Relaxed structures from a DFT study of a Si vacancy near the interface of SiO2 on Si(110)

They can include metastable forms and reference structures, such as a clean host or a free molecule. Learned potentials proposed many of the starting structures, and made any amorphous part.

A periodic cell (H6O73Si151), relaxed in r2SCAN:
230
Lattice="10.8886 0 0 0 11.5491 0 -0.1241 0.8352 31.0585" pbc="T T T"
Si 1.51 0.325 0.644
Si 1.528 4.093 0.561
Si 7.936 2.169 0.701
Si 2.877 6.043 0.71
Si 7.972 6.1 0.656
Si 1.454 7.901 0.695
Si 2.736 9.878 0.739
Si 2.918 2.204 0.798
Si 8.077 9.934 0.828
Si 6.638 0.218 0.876
Si 6.688 4.147 0.882
Si 6.686 8.045 0.876
Si 0.02 0.309 2.527
Si 0.035 4.115 2.471
Si 9.532 6.046 2.47
Si 9.502 2.205 2.553
Si 0.012 7.963 2.575
Si 9.556 9.915 2.639
Si 4.076 6.037 2.735
Si 4 9.9 2.732
Si 5.362 0.264 2.809
Si 4.063 2.216 2.817
Si 5.421 4.121 2.821
Si 5.381 8 2.798
Si 1.288 0.299 4.547
Si 1.277 4.121 4.52
Si 8.199 6.048 4.476
Si 6.833 0.282 4.626
Si 2.644 2.214 4.644
Si 8.207 2.202 4.637
Si 6.854 4.124 4.643
Si 2.661 6.036 4.601
Si 1.313 7.969 4.561
Si 6.844 7.98 4.609
Si 2.642 9.915 4.62
Si 8.193 9.91 4.573
Si 9.496 6.049 6.449
Si 5.448 0.294 6.522
Si 10.842 0.297 6.504
Si 4.076 2.21 6.51
Si 5.465 4.113 6.532
Si 10.84 4.118 6.487
Si 4.092 6.048 6.49
Si 5.449 7.976 6.504
Si 10.842 7.974 6.481
Si 4.077 9.908 6.501
Si 9.506 9.911 6.512
Si 9.475 2.204 6.727
Si 1.363 0.289 8.385
Si 2.712 2.219 8.408
Si 1.359 4.149 8.374
Si 8.135 6.045 8.381
Si 2.714 6.074 8.386
Si 1.329 7.978 8.387
Si 6.786 7.979 8.436
Si 2.702 9.882 8.413
Si 8.128 9.913 8.419
Si 6.766 0.291 8.477
Si 6.783 4.119 8.487
Si 8.122 2.191 8.855
Si 0.03 0.298 10.296
Si 4.048 2.205 10.332
Si -0.003 4.047 10.263
Si 5.36 4.165 10.336
Si 9.517 5.994 10.276
Si 4.033 6.095 10.318
Si -0.019 7.97 10.316
Si 4.025 9.871 10.346
Si 9.511 9.955 10.313
Si 5.351 11.787 10.332
Si 5.427 7.98 10.352
Si 8.111 2.18 11.734
Si 2.681 2.214 12.235
Si 6.79 4.113 12.179
Si 1.34 4.152 12.17
Si 8.144 6.043 12.181
Si 2.697 6.076 12.232
Si 8.149 9.912 12.222
Si 1.342 11.828 12.221
Si 6.774 11.828 12.18
Si 1.313 7.982 12.261
Si 6.798 7.987 12.265
Si 2.688 9.883 12.27
Si 9.484 2.196 13.796
Si 4.076 2.188 14.115
Si -0.045 4.112 14.057
Si 5.43 4.104 14.12
Si 4.104 6.072 14.111
Si 9.491 6.055 14.102
Si -0.046 11.837 14.111
Si 5.428 11.836 14.12
Si -0.043 7.979 14.182
Si 5.429 7.999 14.198
Si 4.048 9.912 14.203
Si 9.49 9.903 14.154
Si 8.227 2.208 15.835
Si 1.442 4.096 15.9
Si 6.794 4.087 16.023
Si 2.71 6.054 15.992
Si 8.063 6.055 15.965
Si 8.073 9.915 16.037
Si 6.793 11.873 16.021
Si 2.77 2.169 16.051
Si 1.304 7.969 16.128
Si 2.661 9.913 16.144
Si 1.307 11.866 16.061
Si 6.703 7.996 16.186
Si 9.63 2.337 17.798
Si 0.169 4.199 17.806
Si 9.496 5.945 17.777
Si 4.02 5.971 17.939
Si 9.416 9.966 17.934
Si 4.121 2.184 17.998
Si 5.464 4.107 17.989
Si 10.678 7.965 17.972
Si -0.059 11.83 17.999
Si 5.469 11.806 17.973
Si 5.259 7.94 18.14
Si 3.98 9.994 18.135
O 8.526 2.765 18.96
O 8.598 5.516 19.105
H 3.223 2.191 19.192
O 0.983 4.329 19.252
O 3.1 5.902 19.302
O 8.545 10.085 19.337
O 6.434 11.696 19.305
O 6.365 4.155 19.383
O 0.841 11.634 19.37
O 3.122 10.329 19.519
O 6.053 7.66 19.578
Si 7.962 4.125 19.65
Si 1.885 5.314 20.181
Si 7.434 10.836 20.236
Si 0.273 7.922 20.256
Si 1.747 10.679 20.325
O 1.027 6.562 20.745
O 1.055 9.271 20.704
H 9.841 7.947 20.913
Si 6.089 8.176 21.105
O 6.66 9.69 21.079
O 8.373 4.039 21.192
O 8.087 11.878 21.286
O 2.447 4.494 21.443
O 1.915 11.455 21.723
O 4.61 8.229 21.782
O 6.953 7.188 22.078
O 4.912 3.96 22.315
O 3.057 2.087 22.361
Si 3.318 3.675 22.503
Si 8.732 4.572 22.661
O 9.169 6.14 22.732
Si 7.682 0.82 22.775
O 6.574 1.989 22.751
Si 2.05 0.963 22.937
Si 6.057 3.402 23.329
O 9.954 3.716 23.257
Si 8.09 7.24 23.253
O 0.676 1.668 23.427
Si 4.435 8.331 23.391
O 8.406 8.835 23.429
O 7.344 4.372 23.494
O 7.009 11.142 23.55
O 8.994 1.284 23.568
O 3.194 9.272 23.771
Si 10.187 2.282 23.976
O 2.92 4.043 24.041
O 4.108 6.855 23.994
O 5.814 8.907 24.035
Si 7.226 9.691 24.183
O 2.662 11.765 24.242
O 0.778 10.053 24.644
H 0.365 9.187 24.659
O 5.34 3.278 24.788
O 7.846 6.806 24.818
Si 2.378 10.255 24.766
Si 3.893 3.789 25.324
Si 3.604 6.688 25.53
O 10.111 2.515 25.587
O 2.001 6.952 25.638
O 7.606 9.909 25.74
O 10.289 7.141 25.929
O 3.997 5.22 26.085
Si 8.809 6.457 26.078
O 9.068 4.862 26.15
O 3.277 2.669 26.298
O 2.879 10.021 26.296
H 6.686 12.241 26.265
O 4.368 7.83 26.369
Si 0.81 7.027 26.728
Si 9.475 3.421 26.769
Si 6.789 10.873 26.774
O 5.331 10.248 26.978
Si 4.081 9.261 27.07
O 8.12 7.03 27.423
O 8.156 2.784 27.473
O 1.404 1.297 27.6
Si 2.68 2.275 27.735
O 0.894 5.753 27.691
O 1.023 8.3 27.688
O 10.51 3.57 28.008
O 7.508 10.869 28.222
O 9.891 12.022 28.372
O 2.209 3.627 28.503
O 9.706 9.419 28.527
O 3.782 1.49 28.63
Si 0.823 4.452 28.622
O 3.859 8.878 28.633
Si 7.491 3.354 28.839
O 7.426 4.952 28.76
Si 7.425 6.553 28.798
Si 0.569 12.116 28.773
O 5.965 2.851 28.919
O 5.906 7.12 28.879
Si 0.383 9.173 28.87
O 1.139 10.606 28.942
Si 8.949 10.804 28.899
Si 4.763 7.983 29.644
Si 4.823 2.059 29.727
O 8.295 7.015 30.101
O 0.696 1.329 30.2
O 8.337 2.921 30.169
O 0.582 4.852 30.172
O 0.508 8.496 30.331
O 3.768 6.992 30.458
O 8.844 10.889 30.505
O 5.533 0.892 30.593
O 4.007 3.034 30.728
O 5.524 8.991 30.652
H 3.554 10.718 30.655
H 5.598 5.025 30.814

A periodic cell (H6O73Si151, charge +1, net moment 1 μB), relaxed in r2SCAN:
230
Lattice="10.8886 0 0 0 11.5491 0 -0.1241 0.8352 31.0585" pbc="T T T"
Si 1.528 4.099 0.539
Si 1.509 0.324 0.618
Si 7.969 6.097 0.641
Si 7.933 2.167 0.661
Si 2.875 6.048 0.689
Si 1.449 7.903 0.677
Si 2.732 9.877 0.714
Si 2.915 2.205 0.777
Si 8.079 9.933 0.81
Si 6.637 0.217 0.854
Si 6.685 4.145 0.861
Si 6.69 8.046 0.861
Si 0.033 4.12 2.447
Si 0.02 0.307 2.502
Si 9.506 2.206 2.493
Si 9.526 6.05 2.457
Si 0.01 7.962 2.561
Si 9.554 9.914 2.626
Si 4.078 6.043 2.712
Si 3.999 9.896 2.705
Si 5.355 0.261 2.784
Si 4.061 2.216 2.8
Si 5.414 4.123 2.798
Si 5.382 8.002 2.781
Si 1.296 0.294 4.514
Si 8.19 2.201 4.54
Si 1.286 4.127 4.488
Si 8.189 6.053 4.463
Si 1.314 7.968 4.544
Si 6.824 0.278 4.601
Si 2.645 2.213 4.628
Si 6.846 4.128 4.621
Si 2.667 6.036 4.576
Si 6.827 7.984 4.603
Si 2.642 9.911 4.594
Si 8.186 9.906 4.556
Si 10.844 4.131 6.442
Si 9.494 6.057 6.43
Si 5.439 0.292 6.5
Si 10.846 0.282 6.46
Si 4.064 2.209 6.507
Si 5.465 4.106 6.519
Si 4.081 6.043 6.478
Si 5.422 7.98 6.498
Si 10.851 7.973 6.467
Si 4.05 9.921 6.492
Si 9.503 9.903 6.493
Si 9.497 2.204 6.572
Si 1.34 4.14 8.348
Si 1.314 0.315 8.382
Si 2.7 2.217 8.415
Si 2.71 6.062 8.384
Si 8.133 6.056 8.36
Si 1.332 7.981 8.382
Si 6.759 7.973 8.424
Si 2.683 9.902 8.423
Si 8.125 9.887 8.397
Si 6.777 0.271 8.451
Si 6.802 4.12 8.472
Si 8.15 2.174 8.582
Si 4.05 2.2 10.331
Si 5.389 4.14 10.335
Si 0.008 4.193 10.268
Si 4.039 6.07 10.317
Si 9.488 6.066 10.277
Si -0.003 7.974 10.317
Si 4.031 9.891 10.345
Si 9.477 9.897 10.315
Si -0.023 11.76 10.308
Si 5.383 11.804 10.331
Si 5.413 7.974 10.352
Si 8.174 2.151 11.958
Si 2.674 2.21 12.229
Si 1.326 4.142 12.2
Si 6.822 4.102 12.183
Si 8.144 6.05 12.201
Si 2.697 6.063 12.233
Si 8.145 9.881 12.245
Si 1.305 11.845 12.235
Si 6.793 11.809 12.198
Si 1.319 7.981 12.268
Si 6.773 7.976 12.276
Si 2.678 9.895 12.263
Si 9.518 2.192 13.944
Si 4.07 2.183 14.115
Si -0.036 4.123 14.105
Si 5.44 4.09 14.124
Si 4.102 6.061 14.117
Si 9.492 6.061 14.121
Si 5.426 11.831 14.133
Si -0.03 7.975 14.199
Si 5.41 7.996 14.205
Si 4.03 9.917 14.211
Si 9.491 9.891 14.174
Si -0.035 11.818 14.161
Si 8.215 2.202 15.927
Si 1.455 4.1 15.936
Si 6.788 4.09 16.042
Si 2.722 6.052 16.01
Si 8.06 6.056 15.979
Si 6.788 11.863 16.038
Si 2.776 2.165 16.064
Si 1.31 7.964 16.149
Si 8.073 9.907 16.055
Si 1.321 11.855 16.098
Si 6.694 7.996 16.193
Si 2.669 9.905 16.168
Si 0.17 4.198 17.837
Si 9.496 5.945 17.795
Si 9.634 2.333 17.863
Si 4.124 2.181 18.012
Si 5.459 4.108 18.011
Si 4.024 5.977 17.961
Si 10.686 7.96 17.996
Si 9.42 9.96 17.954
Si -0.054 11.825 18.031
Si 5.467 11.8 17.994
Si 5.268 7.939 18.161
Si 3.988 9.984 18.159
O 8.544 2.765 19.027
O 8.591 5.518 19.113
H 3.213 2.186 19.196
O 0.985 4.333 19.276
O 3.085 5.923 19.306
O 8.545 10.078 19.349
O 6.449 11.7 19.308
O 6.368 4.149 19.394
O 0.85 11.622 19.392
O 3.124 10.314 19.534
O 6.074 7.661 19.587
Si 7.96 4.134 19.686
Si 1.89 5.319 20.205
Si 0.275 7.921 20.288
Si 7.439 10.838 20.252
Si 1.757 10.673 20.352
O 1.059 9.268 20.732
O 1.025 6.559 20.774
H 9.836 7.948 20.926
Si 6.097 8.178 21.118
O 6.656 9.697 21.086
O 8.358 4.074 21.225
O 8.096 11.883 21.292
O 2.477 4.496 21.448
O 1.938 11.46 21.736
O 4.614 8.223 21.781
O 6.968 7.194 22.083
O 4.938 3.973 22.332
O 3.088 2.092 22.365
Si 3.345 3.68 22.515
Si 8.744 4.588 22.695
Si 7.7 0.83 22.784
O 6.6 2.005 22.761
O 9.184 6.155 22.759
Si 2.077 0.974 22.948
O 9.975 3.725 23.257
Si 8.098 7.255 23.265
O 0.704 1.685 23.428
Si 6.078 3.411 23.353
Si 4.438 8.335 23.392
O 8.411 8.85 23.435
O 7.364 4.378 23.537
O 9.024 1.287 23.56
O 7.022 11.156 23.559
O 3.193 9.273 23.765
Si 10.21 2.29 23.974
O 2.934 4.049 24.048
O 4.12 6.859 23.997
O 5.815 8.921 24.027
Si 7.228 9.703 24.189
O 2.683 11.77 24.25
O 0.778 10.073 24.627
H 0.354 9.213 24.651
O 5.35 3.277 24.805
O 7.841 6.824 24.827
Si 2.378 10.26 24.761
Si 3.903 3.795 25.334
Si 3.614 6.693 25.533
O 10.127 2.522 25.584
O 2.011 6.959 25.635
O 7.598 9.913 25.749
O 10.295 7.152 25.919
O 9.078 4.872 26.14
O 4.007 5.227 26.093
Si 8.817 6.467 26.075
O 3.278 2.676 26.303
O 2.865 10.016 26.294
H 6.694 12.254 26.274
O 4.378 7.839 26.369
Si 0.816 7.028 26.718
Si 9.476 3.429 26.755
Si 6.78 10.883 26.777
O 5.315 10.273 26.972
Si 4.077 9.27 27.064
O 8.146 2.792 27.442
O 8.135 7.034 27.425
O 1.394 1.295 27.586
Si 2.669 2.272 27.731
O 0.895 5.746 27.673
O 1.023 8.293 27.691
O 10.496 3.571 28.01
O 7.492 10.866 28.231
O 9.879 12.021 28.357
O 2.197 3.618 28.51
O 9.697 9.417 28.515
O 3.763 1.481 28.633
Si 0.814 4.452 28.61
O 3.858 8.888 28.629
O 7.406 4.953 28.749
Si 7.477 3.354 28.805
Si 7.426 6.554 28.788
Si 0.556 12.115 28.756
O 5.953 2.843 28.894
O 5.913 7.133 28.875
Si 0.373 9.172 28.86
O 1.127 10.606 28.939
Si 8.942 10.802 28.887
Si 4.763 7.99 29.632
Si 4.818 2.054 29.711
O 8.325 2.915 30.135
O 8.3 7.005 30.095
O 0.683 1.33 30.185
O 0.573 4.864 30.161
O 0.492 8.498 30.326
O 3.77 6.994 30.445
O 8.854 10.889 30.497
O 5.53 0.888 30.579
H 3.557 10.714 30.637
O 4.016 3.033 30.723
O 5.515 8.996 30.652
H 5.588 5.029 30.801

A periodic cell (H6O73Si151, charge +2), relaxed in r2SCAN:
230
Lattice="10.8886 0 0 0 11.5491 0 -0.1241 0.8352 31.0585" pbc="T T T"
Si 1.528 4.095 0.519
Si 1.508 0.317 0.593
Si 7.929 2.158 0.622
Si 7.965 6.087 0.626
Si 2.873 6.044 0.668
Si 1.445 7.898 0.657
Si 2.729 9.869 0.687
Si 6.636 0.209 0.832
Si 2.914 2.199 0.755
Si 6.682 4.136 0.838
Si 6.692 8.039 0.845
Si 8.08 9.926 0.792
Si 9.509 2.2 2.436
Si 0.032 4.117 2.423
Si 9.524 6.045 2.441
Si 0.019 0.298 2.478
Si 0.009 7.956 2.546
Si 9.55 9.907 2.612
Si 4.078 6.042 2.69
Si 3.994 9.887 2.681
Si 5.347 0.25 2.759
Si 4.058 2.209 2.781
Si 5.408 4.118 2.772
Si 5.383 7.997 2.765
Si 8.187 6.051 4.444
Si 1.297 0.286 4.489
Si 8.172 2.196 4.451
Si 1.292 4.127 4.457
Si 1.311 7.966 4.527
Si 8.181 9.898 4.543
Si 6.818 0.27 4.574
Si 2.642 2.206 4.608
Si 6.841 4.13 4.594
Si 2.667 6.035 4.55
Si 6.816 7.976 4.593
Si 2.643 9.905 4.571
Si 10.852 0.27 6.434
Si 9.512 2.204 6.441
Si 10.843 4.138 6.399
Si 9.493 6.062 6.411
Si 5.433 0.287 6.475
Si 4.06 2.203 6.488
Si 5.45 4.106 6.488
Si 4.057 6.035 6.466
Si 5.41 7.972 6.494
Si 10.855 7.973 6.455
Si 4.044 9.914 6.474
Si 9.501 9.899 6.477
Si 8.089 2.213 8.314
Si 1.317 4.096 8.325
Si 8.127 6.074 8.338
Si 1.318 0.303 8.366
Si 6.783 0.272 8.432
Si 2.709 2.2 8.405
Si 6.783 4.152 8.446
Si 2.688 6.043 8.392
Si 1.33 7.974 8.379
Si 6.75 7.985 8.419
Si 2.692 9.896 8.418
Si 8.133 9.891 8.388
Si 4.048 2.2 10.332
Si 5.396 4.131 10.335
Si 0.01 4.21 10.272
Si 4.036 6.056 10.317
Si 9.451 6.061 10.277
Si 0.001 7.973 10.319
Si 4.043 9.902 10.343
Si 9.477 9.904 10.314
Si 0.016 11.759 10.31
Si 5.403 11.823 10.328
Si 5.408 7.973 10.352
Si 2.683 2.193 12.24
Si 8.119 2.197 12.232
Si 1.308 4.103 12.229
Si 6.798 4.143 12.214
Si 2.679 6.049 12.227
Si 8.14 6.072 12.226
Si 6.798 11.809 12.214
Si 1.318 7.976 12.273
Si 6.764 7.991 12.282
Si 2.688 9.889 12.267
Si 8.155 9.888 12.254
Si 1.312 11.832 12.254
Si 4.067 2.18 14.135
Si 9.552 2.193 14.077
Si 4.079 6.058 14.13
Si 9.494 6.068 14.142
Si -0.03 4.136 14.152
Si 5.422 4.095 14.159
Si -0.022 7.977 14.215
Si 5.403 7.99 14.211
Si 4.026 9.91 14.227
Si 9.49 9.887 14.191
Si -0.022 11.801 14.191
Si 5.42 11.827 14.156
Si 8.197 2.196 16.011
Si 1.465 4.102 15.973
Si 2.723 6.057 16.036
Si 8.062 6.056 15.999
Si 2.775 2.16 16.086
Si 6.783 4.095 16.068
Si 8.071 9.898 16.07
Si 1.327 11.845 16.128
Si 6.782 11.85 16.06
Si 1.307 7.965 16.173
Si 6.687 7.987 16.203
Si 2.675 9.899 16.19
Si 9.498 5.943 17.819
Si 9.637 2.325 17.926
Si 0.17 4.194 17.87
Si 4.124 2.175 18.032
Si 5.45 4.108 18.039
Si 4.024 5.982 17.987
Si 10.69 7.955 18.025
Si 9.417 9.949 17.974
Si 5.464 11.793 18.017
Si -0.055 11.813 18.06
Si 5.276 7.934 18.182
Si 3.993 9.973 18.182
O 8.556 2.763 19.09
O 8.58 5.516 19.123
H 3.206 2.177 19.209
O 0.989 4.329 19.302
O 3.067 5.943 19.315
O 6.459 11.705 19.317
O 6.366 4.14 19.411
O 8.539 10.07 19.362
O 0.853 11.602 19.41
O 3.124 10.296 19.549
O 6.093 7.66 19.596
Si 7.956 4.139 19.721
Si 1.892 5.319 20.231
Si 0.276 7.916 20.324
Si 7.441 10.839 20.27
Si 1.765 10.661 20.378
O 1.017 6.55 20.803
O 1.064 9.259 20.762
H 9.829 7.948 20.944
Si 6.104 8.176 21.132
O 6.647 9.701 21.095
O 8.343 4.104 21.258
O 8.105 11.883 21.3
O 2.505 4.496 21.456
O 1.958 11.463 21.747
O 4.618 8.21 21.783
O 6.984 7.195 22.087
O 3.116 2.092 22.37
O 4.963 3.98 22.351
Si 3.371 3.68 22.528
Si 8.755 4.599 22.727
Si 7.718 0.835 22.796
O 6.625 2.016 22.774
O 9.199 6.165 22.785
Si 2.101 0.979 22.958
O 9.993 3.727 23.255
Si 8.107 7.265 23.277
O 0.729 1.696 23.429
Si 6.098 3.415 23.377
Si 4.44 8.333 23.395
O 8.416 8.86 23.441
O 9.051 1.282 23.557
O 7.384 4.381 23.579
O 7.032 11.165 23.569
O 3.193 9.269 23.763
Si 10.231 2.292 23.972
O 4.129 6.855 24.001
O 5.818 8.927 24.02
O 2.949 4.049 24.056
Si 7.23 9.709 24.197
O 2.7 11.769 24.258
H 0.347 9.228 24.641
O 0.779 10.084 24.611
O 5.36 3.273 24.822
O 7.837 6.836 24.836
Si 2.379 10.258 24.758
Si 3.913 3.795 25.345
Si 3.623 6.691 25.536
O 10.143 2.525 25.581
O 2.019 6.956 25.633
O 7.588 9.913 25.759
O 10.3 7.156 25.911
O 9.087 4.876 26.129
O 4.015 5.227 26.104
Si 8.823 6.471 26.071
H 6.691 0.709 26.281
O 3.279 2.675 26.308
O 2.853 10.007 26.293
O 4.384 7.841 26.37
Si 9.477 3.431 26.742
Si 0.819 7.023 26.709
Si 6.769 10.887 26.782
O 5.3 10.284 26.974
Si 4.071 9.271 27.061
O 8.137 2.794 27.41
O 8.146 7.031 27.426
O 1.383 1.289 27.572
Si 2.659 2.264 27.726
O 0.893 5.737 27.66
O 1.024 8.284 27.69
O 10.482 3.568 28.01
O 7.478 10.862 28.239
O 9.869 12.016 28.342
O 2.185 3.606 28.514
O 9.689 9.411 28.501
O 3.744 1.466 28.633
Si 0.806 4.447 28.599
O 3.852 8.887 28.627
O 7.389 4.947 28.737
Si 0.545 12.11 28.739
Si 7.463 3.348 28.772
Si 7.426 6.547 28.776
Si 0.364 9.166 28.848
O 5.942 2.829 28.866
O 5.917 7.137 28.869
O 1.116 10.602 28.935
Si 8.936 10.796 28.874
Si 4.761 7.988 29.62
Si 4.813 2.042 29.692
O 8.312 2.901 30.1
O 8.303 6.99 30.087
O 0.671 1.327 30.171
O 0.565 4.864 30.151
O 0.476 8.493 30.318
O 3.772 6.985 30.433
O 8.863 10.882 30.489
O 5.529 0.877 30.561
H 3.561 10.705 30.617
O 4.024 3.024 30.716
O 5.505 8.991 30.65
H 5.58 5.027 30.783

A periodic cell (H6O73Si151, charge +2), relaxed in HSE06:
230
Lattice="10.8886 0 0 0 11.5491 0 -0.1241 0.8352 31.0585" pbc="T T T"
Si 1.53 4.091 0.534
Si 1.514 0.315 0.626
Si 7.961 6.09 0.643
Si 7.928 2.165 0.652
Si 2.87 6.044 0.681
Si 1.446 7.898 0.679
Si 2.73 9.867 0.722
Si 2.915 2.199 0.781
Si 8.065 9.93 0.806
Si 6.63 0.217 0.855
Si 6.681 4.139 0.865
Si 6.685 8.038 0.863
Si 0.029 4.119 2.435
Si 0.014 0.297 2.498
Si 9.51 2.201 2.46
Si 9.522 6.045 2.454
Si 0.003 7.957 2.559
Si 9.547 9.906 2.619
Si 4.077 6.041 2.704
Si 3.996 9.887 2.708
Si 5.345 0.253 2.782
Si 4.062 2.212 2.801
Si 5.408 4.122 2.796
Si 5.379 7.996 2.782
Si 1.297 0.286 4.501
Si 8.171 2.197 4.47
Si 1.292 4.129 4.465
Si 8.186 6.053 4.453
Si 1.31 7.966 4.535
Si 8.18 9.897 4.55
Si 6.821 0.269 4.587
Si 2.638 2.209 4.619
Si 6.844 4.13 4.61
Si 2.664 6.037 4.56
Si 6.817 7.975 4.604
Si 2.638 9.905 4.589
Si 10.851 0.267 6.44
Si 9.521 2.203 6.447
Si 10.842 4.142 6.404
Si 9.493 6.064 6.415
Si 5.431 0.288 6.48
Si 4.06 2.204 6.493
Si 5.45 4.106 6.496
Si 4.059 6.035 6.47
Si 5.408 7.973 6.498
Si 10.855 7.973 6.461
Si 4.044 9.914 6.484
Si 9.502 9.897 6.48
Si 8.072 2.208 8.299
Si 1.325 4.099 8.318
Si 8.126 6.076 8.335
Si 1.319 0.307 8.363
Si 6.777 0.261 8.435
Si 2.711 2.201 8.407
Si 2.691 6.048 8.393
Si 1.332 7.976 8.378
Si 6.747 7.983 8.42
Si 2.69 9.899 8.423
Si 8.131 9.887 8.385
Si 6.782 4.157 8.451
Si 4.05 2.201 10.329
Si 5.394 4.133 10.333
Si 0.036 4.249 10.271
Si 4.038 6.058 10.315
Si 9.446 6.072 10.272
Si 0.005 7.976 10.315
Si 4.043 9.9 10.343
Si 9.47 9.897 10.31
Si 0.015 11.747 10.306
Si 5.4 11.822 10.328
Si 5.408 7.975 10.352
Si 2.683 2.195 12.231
Si 8.119 2.193 12.226
Si 1.317 4.109 12.231
Si 6.802 4.145 12.202
Si 2.684 6.056 12.222
Si 8.142 6.074 12.22
Si 8.156 9.884 12.25
Si 1.313 11.836 12.25
Si 6.799 11.801 12.205
Si 1.32 7.978 12.266
Si 6.765 7.99 12.278
Si 2.687 9.893 12.26
Si 4.071 2.18 14.118
Si 9.562 2.193 14.063
Si -0.029 4.14 14.144
Si 5.424 4.095 14.14
Si 4.085 6.06 14.119
Si 9.497 6.072 14.129
Si 5.422 11.828 14.142
Si -0.019 7.979 14.203
Si 5.404 7.994 14.205
Si 4.028 9.912 14.215
Si 9.492 9.886 14.182
Si -0.021 11.8 14.179
Si 8.201 2.198 15.988
Si 1.474 4.104 15.955
Si 6.791 4.095 16.04
Si 2.726 6.061 16.022
Si 8.061 6.06 15.979
Si 6.786 11.852 16.043
Si 2.781 2.161 16.065
Si 8.07 9.9 16.056
Si 1.334 11.847 16.108
Si 1.308 7.966 16.159
Si 6.686 7.99 16.196
Si 2.674 9.9 16.173
Si 0.176 4.199 17.848
Si 9.501 5.942 17.791
Si 9.646 2.331 17.897
Si 4.134 2.177 18.005
Si 5.462 4.104 18.005
Si 4.033 5.974 17.968
Si 10.681 7.959 18.002
Si 9.418 9.959 17.956
Si -0.05 11.819 18.034
Si 5.465 11.792 17.997
Si 5.269 7.936 18.175
Si 3.989 9.979 18.165
O 8.575 2.764 19.065
O 8.585 5.51 19.09
H 3.217 2.188 19.18
O 0.989 4.335 19.28
O 3.087 5.907 19.297
O 8.548 10.093 19.344
O 6.452 11.695 19.298
O 6.379 4.13 19.372
O 0.856 11.616 19.382
O 3.121 10.314 19.526
O 6.073 7.665 19.591
Si 7.965 4.136 19.691
Si 1.899 5.314 20.21
Si 0.283 7.918 20.295
Si 7.44 10.842 20.253
Si 1.759 10.673 20.352
O 1.063 9.268 20.716
O 1.041 6.562 20.764
H 9.846 7.94 20.932
Si 6.106 8.179 21.127
O 6.659 9.696 21.072
O 8.34 4.108 21.229
O 8.087 11.889 21.29
O 2.487 4.497 21.449
O 1.928 11.463 21.729
O 4.628 8.219 21.788
O 6.987 7.202 22.082
O 4.935 3.951 22.335
O 3.068 2.09 22.351
Si 3.344 3.67 22.518
Si 8.732 4.591 22.705
Si 7.699 0.823 22.79
O 6.609 2.002 22.776
O 9.183 6.152 22.775
Si 2.064 0.974 22.945
O 9.954 3.708 23.246
Si 8.103 7.258 23.277
O 0.694 1.682 23.426
Si 6.075 3.403 23.361
Si 4.447 8.336 23.398
O 8.418 8.849 23.442
O 7.351 4.381 23.54
O 7.017 11.145 23.549
O 9.026 1.264 23.562
O 3.216 9.29 23.762
Si 10.2 2.281 23.972
O 2.936 4.037 24.047
O 4.106 6.868 24.002
O 5.831 8.905 24.027
Si 7.234 9.7 24.191
O 2.678 11.774 24.241
H 0.379 9.201 24.649
O 0.796 10.061 24.619
O 5.346 3.271 24.809
O 7.848 6.829 24.837
Si 2.391 10.264 24.757
Si 3.902 3.792 25.334
Si 3.609 6.693 25.536
O 10.113 2.524 25.578
O 2.008 6.952 25.653
O 7.6 9.925 25.746
O 10.296 7.142 25.941
O 9.069 4.871 26.14
O 4.007 5.226 26.084
Si 8.817 6.464 26.084
H 6.679 0.709 26.272
O 3.273 2.68 26.307
O 2.881 10.019 26.287
O 4.374 7.835 26.373
Si 0.816 7.028 26.735
Si 9.472 3.432 26.751
Si 6.78 10.889 26.774
O 5.324 10.264 26.979
Si 4.084 9.268 27.063
O 8.148 2.798 27.448
O 8.132 7.023 27.435
O 1.401 1.29 27.605
Si 2.67 2.275 27.733
O 0.901 5.76 27.703
O 1.018 8.299 27.699
O 10.499 3.58 27.997
O 7.502 10.877 28.221
O 9.889 12.019 28.376
O 2.194 3.617 28.511
O 9.698 9.421 28.532
O 3.766 1.492 28.635
Si 0.814 4.451 28.61
O 3.867 8.887 28.628
Si 7.476 3.355 28.807
O 7.394 4.951 28.765
Si 7.423 6.548 28.794
Si 0.563 12.109 28.769
O 5.957 2.84 28.908
O 5.914 7.13 28.89
Si 0.371 9.173 28.869
Si 8.942 10.805 28.889
O 1.128 10.602 28.959
Si 4.76 7.987 29.632
Si 4.816 2.057 29.715
O 8.322 2.919 30.137
O 8.294 6.993 30.106
O 0.69 1.318 30.201
O 0.575 4.844 30.167
O 0.489 8.5 30.336
O 3.764 6.995 30.446
O 8.831 10.888 30.498
O 5.519 0.892 30.59
O 4.013 3.028 30.734
O 5.504 8.983 30.667
H 3.565 10.704 30.656
H 5.575 5.026 30.814
